Relaxed structures: Zn4ZrP2As2

The amount of Ge in Zn4ZrP2As2 was varied, by putting it in place of one As atom (8-fold site) in cells of 36 and 18 atoms. In each cell the atoms and the lattice relaxed.

Ge substituting for As (8-fold site) in Zn4ZrP2As2 (P4/mmm), 12.5% Ge, relaxed in PBE (VASP):
{"group": "I4/mmm", "cell": {"a": 7.912, "c": 23.074}, "sites": [["As", "2b", 0, 0, 0.5], ["As", "4c", 0, 0.5, 0], ["As", "4d", 0, 0.5, 0.25], ["As", "4e", 0, 0, 0.2499], ["Ge", "2a", 0, 0, 0], ["P", "16m", 0.2497, 0.2497, 0.3668], ["Zn", "16n", 0, 0.2453, 0.0757], ["Zn", "16n", 0, 0.2514, 0.4239], ["Zr", "8f", 0.25, 0.25, 0.25]]}

Ge substituting for As (8-fold site) in Zn4ZrP2As2 (P4/mmm), 25% Ge, relaxed in PBE (VASP):
{"group": "I4/mmm", "cell": {"a": 5.574, "c": 23.166}, "sites": [["As", "2b", 0, 0, 0.5], ["As", "4e", 0, 0, 0.2496], ["Ge", "2a", 0, 0, 0], ["P", "8g", 0, 0.5, 0.1336], ["Zn", "16m", 0.2467, 0.2467, 0.076], ["Zr", "4d", 0, 0.5, 0.25]]}
